Relaxed structures from a DFT study of Sn on C's site in B4C (Cm)

They can include metastable forms and reference structures, such as a clean host or a free molecule. Learned potentials proposed many of the starting structures, and made any amorphous part.

A periodic cell (B96C23Sn), relaxed in r2SCAN:
120
Lattice="-4.8622 0 8.8409 -8.7521 -5.594 -0.0004 8.7521 -5.594 0.0004" pbc="T T T"
B -4.342 -8.412 0.013
B -0.009 -5.597 0.005
B -4.342 -2.783 0.013
B 0.935 -9.735 0.404
B 0.937 -1.458 0.403
B -3.475 -6.967 0.547
B 0.868 -7.03 0.526
B 5.272 -6.945 0.539
B -3.473 -4.224 0.546
B 0.867 -4.162 0.526
B 5.273 -4.247 0.538
B -6.291 -6.511 1.237
B -6.29 -4.685 1.235
B -0.507 -10.253 1.257
B -1.963 -9.299 1.339
B -1.963 -1.898 1.335
B -0.507 -0.938 1.258
B -4.907 -7.499 1.409
B -1.978 -7.499 1.361
B 3.824 -7.477 1.439
B -0.571 -6.501 1.44
B 2.382 -6.5 1.358
B -0.57 -4.689 1.438
B 2.382 -4.694 1.356
B -4.907 -3.691 1.41
B -1.979 -3.696 1.363
B 3.824 -3.712 1.442
B 1.047 -9.735 2.114
B 1.048 -1.457 2.114
B -3.424 -6.978 2.286
B 0.934 -7.024 2.28
B 5.339 -6.965 2.288
B -3.422 -4.215 2.284
B 0.933 -4.167 2.28
B 5.34 -4.228 2.287
B -8.51 -5.596 2.428
B -6.821 -5.596 2.632
B -2.544 -8.393 2.807
B 1.809 -5.595 2.8
B -2.545 -2.799 2.806
B -4.35 -8.396 2.904
B 0.015 -5.596 2.915
B -4.351 -2.797 2.903
C 1.037 -8.439 3.068
C -3.313 -5.597 3.107
C 5.395 -5.597 3.104
C 1.036 -2.754 3.071
B -0.303 -8.398 3.59
B -4.656 -5.597 3.588
B 4.062 -5.597 3.583
B -0.304 -2.792 3.592
C -6.016 -5.597 4.045
C -1.636 -8.345 4.128
C 2.733 -5.595 4.103
C -1.638 -2.846 4.127
Sn -9.191 -5.598 4.219
C -5.101 -8.389 4.389
B 1.905 -8.411 4.417
B -2.452 -5.597 4.436
C -0.712 -5.595 4.411
C -5.102 -2.803 4.388
B 1.905 -2.783 4.418
B 6.152 -5.599 4.515
B -5.973 -6.952 4.938
B 2.785 -6.97 4.939
B -5.972 -4.241 4.937
B 2.788 -4.223 4.939
B -1.573 -7.002 4.963
B -1.576 -4.191 4.963
B -1.696 -9.645 5.067
B -1.699 -1.546 5.063
B -4.468 -9.282 5.778
B -4.451 -7.485 5.753
B -0.064 -6.495 5.78
B -0.063 -4.701 5.778
B -4.453 -3.712 5.755
B -4.469 -1.915 5.776
B -3.075 -10.268 5.911
B -7.386 -7.513 5.928
B 1.354 -7.485 5.856
B -3.019 -6.501 5.871
B -3.02 -4.691 5.869
B -7.388 -3.677 5.928
B 1.354 -3.706 5.858
B -3.075 -0.923 5.914
B -8.807 -6.606 6.028
B -8.809 -4.586 6.024
B -5.873 -6.966 6.696
B -1.492 -7.01 6.711
B 2.867 -6.978 6.677
B -5.875 -4.227 6.695
B -1.493 -4.182 6.711
B 2.868 -4.215 6.677
B -1.538 -9.738 6.771
B -1.538 -1.454 6.769
B -5.002 -8.38 7.198
B -0.615 -5.595 7.228
B -5.003 -2.812 7.198
B -6.77 -8.408 7.343
B -11.173 -5.597 7.336
B -9.39 -5.594 7.312
B -2.417 -5.597 7.341
B -6.77 -2.785 7.343
C -5.751 -5.597 7.529
C 3.021 -5.597 7.454
C -1.345 -8.353 7.571
C -1.343 -2.839 7.57
B -2.691 -8.343 7.991
B -7.092 -5.598 8.018
B 1.691 -5.595 7.973
B -2.69 -2.848 7.987
C -4.035 -2.84 8.45
C -4.036 -8.351 8.451
C 0.359 -5.595 8.503
C -8.413 -5.595 8.569
C -11.85 -5.595 8.749
B 3.936 -5.598 8.718
C -7.486 -8.397 8.83
C -3.136 -5.595 8.829
C -7.486 -2.794 8.828

A periodic cell (B96C23Sn, charge +2), relaxed in r2SCAN:
120
Lattice="-4.8622 0 8.8409 -8.7521 -5.594 -0.0004 8.7521 -5.594 0.0004" pbc="T T T"
B -4.325 -8.406 0.011
B -4.334 -2.774 0.019
B 0.929 -1.461 0.432
B 0.907 -9.734 0.455
B -3.48 -6.958 0.534
B 0.879 -7.033 0.51
B 5.271 -6.937 0.539
B 5.276 -4.251 0.532
B -3.485 -4.226 0.531
B 0.892 -4.157 0.501
B -0.532 -10.266 1.348
B -6.301 -6.506 1.251
B 2.385 -6.499 1.343
B -6.308 -4.68 1.254
B 2.386 -4.697 1.34
B -1.968 -1.905 1.345
B -0.518 -0.948 1.331
B -1.97 -9.299 1.351
B -4.917 -7.497 1.392
B -1.978 -7.493 1.351
B 3.82 -7.466 1.434
B -0.562 -6.501 1.426
B -0.56 -4.683 1.419
B -4.918 -3.689 1.406
B -1.984 -3.706 1.352
B 3.816 -3.718 1.426
B 1.044 -1.461 2.144
B 1.032 -9.74 2.163
B -3.431 -6.972 2.271
B 0.943 -7.023 2.266
B 5.341 -6.964 2.289
B -3.434 -4.223 2.271
B 0.942 -4.17 2.263
B 5.332 -4.225 2.284
B -8.517 -5.61 2.55
B -6.812 -5.597 2.65
B -2.563 -8.385 2.799
B 1.823 -5.595 2.783
B -2.567 -2.811 2.797
B -4.366 -8.393 2.889
B 0.027 -5.596 2.898
B -4.362 -2.801 2.897
C 1.039 -8.424 3.079
C -3.313 -5.599 3.094
C 5.487 -5.596 3.118
C 1.029 -2.77 3.074
B -0.331 -2.82 3.545
B -0.315 -8.384 3.558
B -4.649 -5.596 3.587
B 4.127 -5.602 3.558
C -1.649 -8.358 4.104
C -6.007 -5.594 4.057
C 2.782 -5.597 4.063
C -1.662 -2.849 4.107
C -5.119 -8.38 4.372
B 1.91 -8.388 4.409
B -2.452 -5.603 4.419
C -0.705 -5.601 4.393
C -5.114 -2.804 4.378
B 1.906 -2.811 4.4
Sn -8.96 -5.66 4.489
B 6.244 -5.611 4.505
B -1.573 -7.013 4.948
B 2.791 -6.952 4.924
B -5.984 -6.949 4.936
B -5.975 -4.237 4.939
B -1.575 -4.196 4.937
B 2.802 -4.24 4.915
B -1.669 -9.63 5.07
B -1.74 -1.565 5.052
B -4.477 -9.266 5.738
B -4.46 -7.472 5.749
B -4.455 -3.714 5.748
B -4.492 -1.916 5.746
B 1.362 -7.457 5.846
B -0.06 -6.488 5.762
B -0.052 -4.717 5.753
B 1.369 -3.747 5.833
B -3.096 -10.255 5.874
B -7.383 -7.564 5.911
B -3.021 -6.495 5.86
B -3.02 -4.686 5.851
B -7.371 -3.637 5.924
B -3.132 -0.908 5.893
B -8.947 -4.237 6.123
B -8.985 -7.059 6.221
B -5.881 -6.963 6.701
B -1.488 -7 6.698
B 2.877 -6.966 6.685
B -5.87 -4.222 6.702
B -1.483 -4.183 6.684
B 2.882 -4.229 6.67
B -1.682 -9.736 6.804
B -1.734 -1.403 6.787
B -4.982 -8.383 7.193
B -0.611 -5.592 7.223
B -4.968 -2.806 7.198
B -9.412 -5.571 7.271
B -2.411 -5.589 7.342
B -6.751 -8.421 7.36
B -11.243 -5.566 7.37
B -6.745 -2.775 7.365
C -5.755 -5.594 7.526
C 3.024 -5.59 7.483
C -1.205 -2.801 7.474
C -1.296 -8.33 7.553
B -2.6 -2.785 7.878
B -2.658 -8.393 7.975
B -7.09 -5.587 8.027
B 1.687 -5.598 7.981
C -3.941 -2.821 8.424
C -4.011 -8.375 8.451
C -8.435 -5.596 8.528
C 0.353 -5.594 8.499
C -7.471 -8.407 8.829
C -11.885 -5.586 8.791
B -4.86 -5.596 8.835
C -3.13 -5.595 8.817
B 3.902 -5.605 8.779
C -7.474 -2.787 8.833

A periodic cell (B96C23Sn, charge +4, atomic moments summing to 1.4 μB), relaxed in r2SCAN:
120
Lattice="-4.8622 0 8.8409 -8.7521 -5.594 -0.0004 8.7521 -5.594 0.0004" pbc="T T T"
B -4.322 -8.402 0.009
B -4.323 -2.789 0.01
B 0.92 -9.727 0.465
B -3.478 -6.965 0.524
B 0.904 -7.036 0.495
B 5.269 -6.937 0.527
B 5.275 -4.253 0.524
B -3.478 -4.229 0.526
B 0.904 -4.159 0.495
B 0.924 -1.471 0.459
B -1.972 -9.296 1.347
B -1.973 -7.487 1.346
B -6.314 -6.511 1.275
B 2.39 -6.495 1.337
B -6.316 -4.69 1.27
B 2.391 -4.699 1.336
B -1.975 -1.904 1.344
B -0.536 -10.259 1.375
B -4.927 -7.495 1.394
B 3.809 -7.47 1.408
B -0.55 -6.508 1.414
B -0.552 -4.683 1.412
B -4.925 -3.7 1.396
B -1.977 -3.712 1.351
B 3.812 -3.721 1.412
B -0.532 -0.941 1.372
B 1.025 -9.737 2.186
B 1.025 -1.459 2.184
B -3.43 -6.965 2.266
B 0.951 -7.023 2.257
B 5.329 -6.965 2.275
B -3.435 -4.226 2.265
B 0.951 -4.17 2.258
B 5.331 -4.227 2.27
B -8.545 -5.6 2.632
B -6.824 -5.599 2.677
B -2.57 -8.39 2.785
B 1.829 -5.596 2.778
B -2.575 -2.806 2.787
B -4.375 -8.392 2.881
B 0.037 -5.596 2.888
B -4.373 -2.806 2.881
C 1.037 -8.413 3.084
C -3.317 -5.598 3.088
C 5.482 -5.597 3.101
C 1.034 -2.781 3.085
B -0.328 -8.373 3.524
B 4.124 -5.599 3.539
B -0.328 -2.814 3.531
B -4.652 -5.598 3.585
C -1.657 -8.369 4.104
C -6.007 -5.596 4.068
C 2.783 -5.596 4.06
C -1.658 -2.821 4.101
C -5.127 -8.383 4.366
B 1.903 -8.373 4.405
B -2.446 -5.597 4.401
C -0.707 -5.592 4.377
C -5.125 -2.81 4.365
B 1.902 -2.82 4.405
B 6.27 -5.594 4.472
Sn -8.798 -5.588 4.72
B -5.986 -6.954 4.94
B -1.568 -7.002 4.929
B 2.799 -6.945 4.915
B -5.983 -4.241 4.94
B -1.575 -4.188 4.926
B 2.797 -4.247 4.915
B -1.797 -9.639 5.03
B -1.79 -1.554 5.027
B -4.498 -9.253 5.726
B -4.462 -7.466 5.746
B -4.461 -3.729 5.747
B -4.495 -1.945 5.72
B 1.378 -7.428 5.843
B -3.022 -6.5 5.847
B -0.049 -6.475 5.751
B -3.024 -4.692 5.844
B -0.05 -4.712 5.75
B 1.378 -3.76 5.844
B -3.178 -10.296 5.858
B -7.377 -7.584 5.931
B -7.374 -3.603 5.934
B -3.173 -0.888 5.857
B -9.041 -7.265 6.329
B -9.045 -3.915 6.334
B -5.874 -6.966 6.714
B -1.486 -6.997 6.674
B 2.901 -6.96 6.689
B -5.872 -4.226 6.713
B -1.492 -4.191 6.675
B 2.897 -4.232 6.685
B -1.801 -9.798 6.779
B -1.792 -1.387 6.779
B -4.945 -8.382 7.2
B -0.605 -5.593 7.224
B -4.944 -2.81 7.201
B -9.498 -5.593 7.313
B -6.724 -8.425 7.377
C -1.138 -8.422 7.414
B -11.326 -5.592 7.372
B -2.406 -5.597 7.355
B -6.72 -2.768 7.381
C -1.131 -2.758 7.411
C -5.762 -5.596 7.532
C 3.039 -5.594 7.495
B -2.551 -2.817 7.83
B -2.551 -8.393 7.859
B 1.696 -5.596 7.982
B -7.093 -5.597 8.051
C -3.901 -8.378 8.426
C -3.893 -2.819 8.421
C -8.462 -5.593 8.496
C 0.357 -5.595 8.491
C -7.462 -8.408 8.83
C -11.898 -5.598 8.825
B -4.853 -5.598 8.831
C -3.127 -5.596 8.817
C -7.459 -2.782 8.835
B -4.856 -0.009 8.809

A periodic cell (B96C23Sn, charge -2), relaxed in r2SCAN:
120
Lattice="-4.8622 0 8.8409 -8.7521 -5.594 -0.0004 8.7521 -5.594 0.0004" pbc="T T T"
B -4.351 -8.408 0.012
B 0.917 -9.738 0.425
B 0.922 -1.45 0.429
B 0.856 -7.029 0.518
B 5.266 -6.956 0.522
B -3.484 -4.254 0.54
B 0.847 -4.177 0.521
B 5.262 -4.242 0.535
B -3.487 -6.957 0.556
B -6.31 -6.506 1.249
B -6.31 -4.683 1.246
B -0.523 -10.263 1.3
B -1.976 -1.904 1.334
B -0.525 -0.935 1.299
B -1.983 -9.296 1.353
B -4.927 -7.503 1.407
B -1.999 -7.499 1.353
B 3.812 -7.478 1.416
B -0.591 -6.509 1.438
B 2.364 -6.507 1.357
B -0.588 -4.695 1.437
B 2.366 -4.706 1.351
B -4.918 -3.686 1.399
B -1.991 -3.702 1.36
B 3.802 -3.716 1.434
B 1.024 -9.742 2.136
B 1.032 -1.453 2.143
B -3.452 -6.977 2.28
B 0.908 -7.042 2.29
B 5.325 -6.96 2.269
B -3.434 -4.206 2.278
B 0.922 -4.177 2.278
B 5.315 -4.226 2.276
B -8.546 -5.614 2.512
B -6.84 -5.595 2.65
B -2.586 -8.372 2.789
B 1.807 -5.606 2.799
B -2.555 -2.788 2.799
B -4.38 -8.404 2.894
B 0.007 -5.602 2.908
B -4.361 -2.784 2.885
C 0.967 -8.448 3.102
C -3.319 -5.587 3.103
C 5.395 -5.596 3.069
C 1.029 -2.767 3.078
B -4.657 -5.603 3.585
B -0.31 -2.718 3.605
B -0.389 -8.572 3.703
B 4.115 -5.607 3.688
C -1.746 -8.27 4.111
C -6.009 -5.599 4.054
C 2.736 -5.596 4.102
C -1.643 -2.803 4.121
C -5.118 -8.392 4.389
B 1.899 -8.412 4.416
B -2.456 -5.565 4.432
C -0.715 -5.584 4.404
Sn -9.101 -5.364 4.389
C -5.104 -2.787 4.369
B 1.895 -2.795 4.426
B 6.149 -5.559 4.481
B -5.98 -6.96 4.948
B -1.6 -6.971 4.947
B 2.776 -6.965 4.937
B -5.92 -4.225 4.94
B 2.771 -4.236 4.947
B -1.868 -9.581 5.009
B -1.565 -4.161 4.955
B -1.673 -1.472 5.034
B -4.406 -3.676 5.747
B -4.458 -1.891 5.744
B -4.493 -9.284 5.772
B -4.461 -7.48 5.752
B -0.075 -6.502 5.771
B -0.066 -4.705 5.774
B -3.146 -10.293 5.873
B -7.39 -7.559 5.942
B 1.354 -7.501 5.856
B -3.031 -6.477 5.87
B -3.003 -4.667 5.863
B -7.295 -3.69 5.948
B 1.358 -3.727 5.867
B -3.096 -0.891 5.861
B -8.781 -6.644 6.07
B -8.334 -4.918 6.353
B -1.503 -7.01 6.699
B 2.874 -6.974 6.678
B -5.871 -6.946 6.703
B -10.13 -4.168 6.654
B -5.763 -4.223 6.693
B -1.492 -4.18 6.706
B 2.862 -4.215 6.689
B -1.536 -1.448 6.759
B -4.999 -8.375 7.2
B -0.626 -5.599 7.22
B -4.955 -2.792 7.185
B -11.209 -5.578 7.304
B -2.43 -5.596 7.339
B -6.722 -2.782 7.343
B -6.767 -8.407 7.354
B -9.481 -5.634 7.407
C -1.319 -8.386 7.513
C -5.806 -5.576 7.517
C 3.018 -5.598 7.471
B -7.332 -5.481 7.596
C -1.345 -2.843 7.559
B -2.667 -8.412 7.948
B 1.683 -5.595 7.972
B -2.683 -2.828 7.993
C -4.011 -8.363 8.448
C 0.35 -5.596 8.495
C -4.024 -2.828 8.467
C -8.449 -5.627 8.623
C -11.869 -5.589 8.747
C -7.494 -8.39 8.835
B -4.95 -5.606 8.833
C -3.163 -5.599 8.824
B 3.918 -5.596 8.75
B -9.207 -2.794 8.83
C -7.475 -2.811 8.822

A periodic cell (B96C23Sn, charge -1, atomic moments summing to 0.7 μB), relaxed in r2SCAN:
120
Lattice="-4.8622 0 8.8409 -8.7521 -5.594 -0.0004 8.7521 -5.594 0.0004" pbc="T T T"
B -4.346 -8.411 0.016
B 0.921 -9.736 0.418
B 0.924 -1.452 0.427
B 0.847 -7.021 0.513
B 5.267 -6.952 0.529
B -3.485 -4.243 0.545
B 0.84 -4.175 0.517
B 5.264 -4.247 0.539
B -3.478 -6.962 0.557
B -6.304 -4.683 1.243
B -0.519 -10.259 1.288
B -1.977 -9.3 1.349
B -6.304 -6.508 1.25
B 2.363 -6.5 1.348
B 2.362 -4.701 1.348
B -1.975 -1.9 1.34
B -0.523 -0.934 1.292
B -4.919 -7.504 1.411
B -1.993 -7.501 1.358
B 3.811 -7.475 1.421
B -0.594 -6.505 1.436
B -0.593 -4.691 1.437
B -4.917 -3.685 1.405
B -1.992 -3.699 1.365
B 3.808 -3.717 1.438
B 1.032 -9.739 2.126
B 1.034 -1.452 2.14
B -3.441 -6.981 2.286
B 0.915 -7.027 2.276
B 5.326 -6.963 2.278
B -3.433 -4.209 2.283
B 0.919 -4.171 2.274
B 5.323 -4.231 2.283
B -8.537 -5.603 2.49
B -6.834 -5.593 2.647
B -2.568 -8.385 2.795
B 1.799 -5.599 2.794
B -2.555 -2.792 2.805
B -4.368 -8.403 2.901
B 0.005 -5.597 2.908
B -4.362 -2.788 2.891
C 1.01 -8.44 3.082
C -3.318 -5.593 3.106
C 5.397 -5.6 3.095
C 1.031 -2.764 3.076
B -0.341 -8.446 3.62
B -4.656 -5.603 3.589
B 4.077 -5.61 3.616
B -0.309 -2.742 3.601
C -1.689 -8.308 4.119
C -6.012 -5.597 4.052
C 2.729 -5.597 4.097
C -1.641 -2.821 4.125
Sn -9.132 -5.428 4.323
C -5.11 -8.393 4.39
B 1.905 -8.41 4.419
B -2.453 -5.58 4.432
C -0.713 -5.59 4.406
C -5.101 -2.791 4.375
B 1.899 -2.794 4.422
B 6.162 -5.578 4.497
B -5.979 -6.96 4.943
B 2.782 -6.966 4.937
B -5.931 -4.229 4.939
B 2.784 -4.232 4.943
B -1.862 -9.605 5.013
B -1.586 -6.983 4.956
B -1.566 -4.175 4.958
B -1.667 -1.502 5.044
B -4.413 -3.684 5.747
B -4.479 -9.28 5.782
B -4.459 -7.48 5.754
B -0.069 -6.502 5.779
B -0.062 -4.708 5.777
B -4.456 -1.897 5.754
B -3.109 -10.285 5.91
B -7.386 -7.549 5.937
B 1.356 -7.496 5.86
B -3.026 -6.489 5.867
B -3.005 -4.677 5.862
B 1.359 -3.724 5.865
B -3.076 -0.912 5.886
B -7.306 -3.688 5.959
B -8.79 -6.637 6.059
B -8.493 -4.825 6.271
B -1.5 -7.015 6.705
B 2.876 -6.972 6.678
B -5.877 -6.949 6.698
B -10.19 -4.172 6.698
B -5.781 -4.219 6.689
B -1.491 -4.185 6.708
B 2.866 -4.215 6.687
B -1.548 -1.459 6.768
B -5.002 -8.373 7.201
B -0.623 -5.601 7.226
B -4.963 -2.793 7.189
B -11.201 -5.591 7.325
B -2.43 -5.599 7.338
B -6.728 -2.777 7.349
B -6.768 -8.408 7.352
B -9.461 -5.639 7.403
C -1.333 -8.382 7.532
C -5.833 -5.574 7.506
C 3.02 -5.596 7.467
B -7.339 -5.465 7.628
C -1.345 -2.849 7.567
B -2.678 -8.382 7.973
B 1.685 -5.594 7.973
B -2.686 -2.84 7.998
C -4.024 -8.357 8.452
C 0.353 -5.597 8.5
C -4.029 -2.829 8.466
C -8.446 -5.62 8.621
B 3.921 -5.597 8.744
C -7.492 -8.392 8.835
C -11.867 -5.594 8.754
B -4.965 -5.6 8.83
C -3.172 -5.596 8.816
B -9.208 -2.791 8.839
C -7.478 -2.805 8.828

A periodic cell (B96C23Sn, charge +1, atomic moments summing to 0.8 μB), relaxed in r2SCAN:
120
Lattice="-4.8622 0 8.8409 -8.7521 -5.594 -0.0004 8.7521 -5.594 0.0004" pbc="T T T"
B -4.342 -8.417 0.021
B -0.008 -5.597 0.003
B -4.342 -2.778 0.017
B 0.926 -9.736 0.406
B 0.926 -1.459 0.406
B -3.478 -6.97 0.547
B 0.864 -7.03 0.523
B 5.268 -6.942 0.539
B -3.475 -4.223 0.544
B 0.863 -4.162 0.524
B 5.273 -4.25 0.541
B -6.3 -6.517 1.239
B -6.299 -4.685 1.236
B -0.517 -10.251 1.263
B -1.963 -9.297 1.337
B -1.966 -1.899 1.333
B -0.518 -0.941 1.264
B -4.911 -7.503 1.413
B -1.979 -7.497 1.361
B 3.82 -7.471 1.441
B -0.571 -6.5 1.44
B 2.379 -6.499 1.351
B -0.571 -4.69 1.439
B 2.381 -4.695 1.35
B -4.911 -3.691 1.412
B -1.98 -3.698 1.361
B 3.824 -3.72 1.447
B 1.035 -9.734 2.116
B 1.038 -1.46 2.116
B -3.424 -6.976 2.286
B 0.935 -7.022 2.275
B 5.34 -6.968 2.29
B -3.424 -4.218 2.283
B 0.935 -4.17 2.277
B 5.346 -4.226 2.291
B -8.528 -5.598 2.437
B -6.828 -5.598 2.634
B -2.545 -8.389 2.809
B 1.816 -5.595 2.794
B -2.549 -2.801 2.807
B -4.35 -8.395 2.907
B 0.019 -5.596 2.916
B -4.352 -2.801 2.904
C 1.04 -8.437 3.062
C -3.311 -5.597 3.106
C 5.462 -5.597 3.112
C 1.041 -2.757 3.066
B -0.303 -8.376 3.572
B -4.655 -5.598 3.583
B 4.105 -5.6 3.56
B -0.302 -2.812 3.573
C -6.016 -5.597 4.039
C -1.631 -8.348 4.125
C 2.768 -5.595 4.079
C -1.633 -2.839 4.12
Sn -9.127 -5.595 4.246
C -5.1 -8.385 4.385
B 1.908 -8.405 4.405
B -2.451 -5.596 4.434
C -0.71 -5.594 4.409
C -5.101 -2.807 4.382
B 1.91 -2.788 4.408
B 6.154 -5.594 4.53
B -5.97 -6.951 4.933
B 2.795 -6.965 4.925
B -5.968 -4.243 4.929
B 2.797 -4.227 4.927
B -1.571 -7.002 4.962
B -1.574 -4.187 4.962
B -1.682 -9.626 5.088
B -1.678 -1.568 5.09
B -4.47 -9.273 5.767
B -4.45 -7.48 5.751
B 1.356 -7.477 5.841
B -0.061 -6.49 5.776
B -0.062 -4.701 5.775
B -4.451 -3.717 5.751
B 1.357 -3.712 5.846
B -4.47 -1.923 5.76
B -3.067 -10.251 5.923
B -7.378 -7.519 5.909
B -3.017 -6.5 5.868
B -3.018 -4.69 5.865
B -7.377 -3.671 5.904
B -3.063 -0.936 5.921
B -8.847 -6.678 6.053
B -8.852 -4.514 6.055
B -5.874 -6.961 6.694
B -1.49 -7.007 6.71
B 2.869 -6.974 6.668
B -5.875 -4.231 6.689
B -1.492 -4.182 6.711
B 2.869 -4.218 6.669
B -1.571 -9.73 6.796
B -1.567 -1.462 6.8
B -5.002 -8.377 7.195
B -0.614 -5.594 7.228
B -5.002 -2.814 7.193
B -6.772 -8.409 7.343
B -9.396 -5.594 7.313
B -2.417 -5.596 7.34
B -6.773 -2.785 7.339
B -11.18 -5.597 7.35
C -5.751 -5.594 7.526
C 3.015 -5.597 7.452
C -1.344 -8.342 7.581
C -1.35 -2.849 7.585
B -2.692 -8.333 8.003
B -7.087 -5.597 8.029
B 1.685 -5.595 7.973
B -2.696 -2.865 8.005
C -4.041 -8.354 8.451
C 0.355 -5.595 8.506
C -4.046 -2.839 8.45
C -8.416 -5.598 8.565
B 3.922 -5.6 8.723
C -7.488 -8.401 8.828
C -11.867 -5.596 8.754
C -3.137 -5.595 8.825
C -7.487 -2.791 8.827

A periodic cell (B96C23Sn, charge +3, atomic moments summing to 0.7 μB), relaxed in r2SCAN:
120
Lattice="-4.8622 0 8.8409 -8.7521 -5.594 -0.0004 8.7521 -5.594 0.0004" pbc="T T T"
B -4.318 -8.4 0
B -4.324 -2.791 0.012
B 0.923 -9.726 0.462
B -3.476 -6.96 0.525
B 0.903 -7.032 0.494
B 5.269 -6.937 0.53
B 5.278 -4.252 0.522
B -3.48 -4.231 0.531
B 0.902 -4.154 0.495
B 0.923 -1.463 0.459
B -1.97 -9.296 1.349
B -1.973 -7.488 1.346
B -6.312 -6.507 1.276
B 2.388 -6.492 1.337
B -6.311 -4.688 1.267
B 2.39 -4.695 1.337
B -0.53 -10.253 1.37
B -4.924 -7.495 1.39
B 3.807 -7.468 1.409
B -0.552 -6.506 1.414
B -0.555 -4.68 1.413
B -4.927 -3.696 1.396
B -1.981 -3.708 1.353
B 3.815 -3.72 1.409
B -1.975 -1.902 1.352
B -0.532 -0.931 1.372
B 1.033 -9.731 2.178
B 1.025 -1.451 2.184
B -3.43 -6.968 2.266
B 0.949 -7.018 2.257
B 5.326 -6.966 2.279
B -3.438 -4.226 2.266
B 0.947 -4.164 2.26
B 5.333 -4.23 2.271
B -8.533 -5.582 2.629
B -6.819 -5.592 2.671
B -2.567 -8.392 2.784
B 1.828 -5.591 2.778
B -2.583 -2.812 2.794
B -4.372 -8.395 2.879
B 0.034 -5.594 2.886
B -4.38 -2.804 2.884
C 1.036 -8.407 3.081
C -3.318 -5.601 3.088
C 5.483 -5.599 3.109
C 1.023 -2.775 3.089
B -0.325 -8.395 3.533
B -0.34 -2.811 3.549
B -4.651 -5.592 3.59
B 4.127 -5.604 3.555
C -1.656 -8.378 4.104
C -6.005 -5.591 4.069
C 2.782 -5.594 4.061
C -1.676 -2.839 4.098
C -5.125 -8.384 4.365
B 1.898 -8.371 4.411
B -2.448 -5.605 4.403
C -0.706 -5.597 4.379
C -5.13 -2.809 4.371
B 1.903 -2.814 4.406
B -2.469 -0.019 4.48
Sn -8.832 -5.615 4.679
B -5.984 -6.951 4.941
B -1.566 -7.009 4.93
B 2.791 -6.943 4.921
B -5.993 -4.238 4.945
B -1.581 -4.194 4.924
B 2.797 -4.243 4.915
B -1.801 -9.646 5.035
B -1.731 -1.564 5.047
B -4.491 -9.262 5.727
B -4.458 -7.473 5.745
B -0.052 -4.713 5.748
B -4.468 -3.723 5.746
B -4.5 -1.929 5.726
B 1.379 -7.424 5.847
B -3.02 -6.506 5.846
B -0.051 -6.477 5.752
B -3.028 -4.696 5.845
B 1.376 -3.751 5.842
B -3.172 -10.32 5.869
B -7.374 -7.574 5.931
B -7.389 -3.589 5.939
B -3.154 -0.932 5.851
B -9.044 -7.189 6.284
B -9.027 -3.95 6.328
B -5.87 -6.966 6.71
B -1.483 -7.004 6.674
B 2.894 -6.956 6.687
B -5.88 -4.22 6.709
B -1.494 -4.192 6.673
B 2.894 -4.228 6.683
B -1.78 -9.812 6.775
B -1.793 -1.396 6.793
B -4.943 -8.381 7.196
B -0.608 -5.594 7.222
B -4.955 -2.803 7.2
B -9.464 -5.631 7.29
B -6.725 -8.418 7.373
C -1.144 -8.426 7.42
B -11.301 -5.6 7.387
B -2.408 -5.599 7.351
B -6.727 -2.76 7.378
C -1.143 -2.769 7.413
C -5.762 -5.593 7.529
C 3.038 -5.589 7.495
B -2.563 -2.796 7.828
B -2.551 -8.416 7.869
B -7.098 -5.593 8.032
B 1.695 -5.598 7.977
C -3.903 -8.374 8.426
C -3.905 -2.814 8.423
C -8.455 -5.586 8.509
C 0.357 -5.596 8.489
C -7.461 -8.406 8.829
C -11.902 -5.59 8.82
B -4.856 -5.594 8.83
C -3.128 -5.594 8.816
B 3.897 -5.596 8.808
C -7.461 -2.78 8.839
